Relaxed structures from a DFT study of the aqueous cleavage of the Si-Cl bond of SiH3-Cl by HF2⁻; 3 further explicit waters

They can include metastable forms and fragments. Learned potentials proposed many of the starting structures.

The reactants' complex (1 Cl, 2 F, 10 H, 3 O and 1 Si atoms, charge -1, singlet), relaxed in B3LYP-D4 in a continuum of water:
17
pbc="F F F"
Si -1.816 1.844 -0.849
Cl -3.089 3.368 -0.084
F 0.783 -1.016 0.002
F -0.256 -0.009 -1.822
O 1.908 1.053 1.328
O 2.585 -2.986 -0.269
O -1.242 -1.499 1.722
H -0.494 2.177 -0.291
H -1.92 1.996 -2.31
H -2.399 0.599 -0.32
H 3.45 -2.551 -0.309
H 1.504 0.295 0.848
H 1.323 1.799 1.129
H 1.939 -2.247 -0.176
H 0.215 -0.469 -1.029
H -0.5 -1.334 1.096
H -1.99 -1.021 1.335

The products' complex (1 Cl, 2 F, 10 H, 3 O and 1 Si atoms, charge -1, singlet), relaxed in B3LYP-D4 in a continuum of water:
17
pbc="F F F"
Si 0.055 -0.61 2.247
Cl 2.283 0.289 0.418
F -1.173 -1.109 3.242
F -0.543 -3.16 -0.743
O 0.191 2.508 -0.297
O 0.441 -1.135 -1.657
O -1.356 0.895 -1.887
H -0.657 -0.114 1.059
H 0.734 0.43 3.041
H 0.842 -1.837 2.038
H 1.074 -0.732 -1.011
H -2.175 0.702 -1.405
H 0.906 1.87 -0.058
H -0.135 -2.309 -1.107
H 0.639 3.213 -0.788
H -0.26 -0.44 -1.776
H -0.867 1.539 -1.315

An intermediate (1 Cl, 2 F, 10 H, 3 O and 1 Si atoms, charge -1, singlet), relaxed in B3LYP-D4 in a continuum of water:
17
pbc="F F F"
Si -1.769 -0.928 0.062
Cl -1.041 -2.148 2.368
F 0.455 2.863 1.288
F -2.166 -0.147 -1.395
O 1.576 1.17 -0.034
O 0.227 0.882 -2.414
O 1.764 -1.114 1.434
H -0.664 -1.76 -0.439
H -3.052 -1.597 0.336
H -1.44 0.259 0.866
H -0.689 0.61 -2.212
H 1.602 0.304 0.449
H 0.899 -1.472 1.751
H 1.091 1.02 -0.884
H 0.144 1.752 -2.833
H 2.155 -1.839 0.921
H 0.91 2.143 0.735

An intermediate (1 Cl, 2 F, 10 H, 3 O and 1 Si atoms, charge -1, singlet), relaxed in B3LYP-D4 in a continuum of water:
17
pbc="F F F"
Si -0.853 2.238 -1.053
Cl -1.755 4.427 -1.069
F -1.131 -2.783 1.015
F -1.728 -1.426 -0.731
O 1.36 -2.191 1.825
O -0.1 0.475 -1.121
O 1.982 0.049 0.421
H -1.252 2.087 0.359
H 0.476 2.787 -1.371
H -1.796 1.845 -2.114
H 1.93 -2.939 1.587
H 0.455 -2.455 1.534
H -1.422 -2.14 0.183
H -0.744 -0.289 -0.969
H 0.701 0.315 -0.524
H 1.786 -0.764 0.958
H 2.091 0.763 1.067
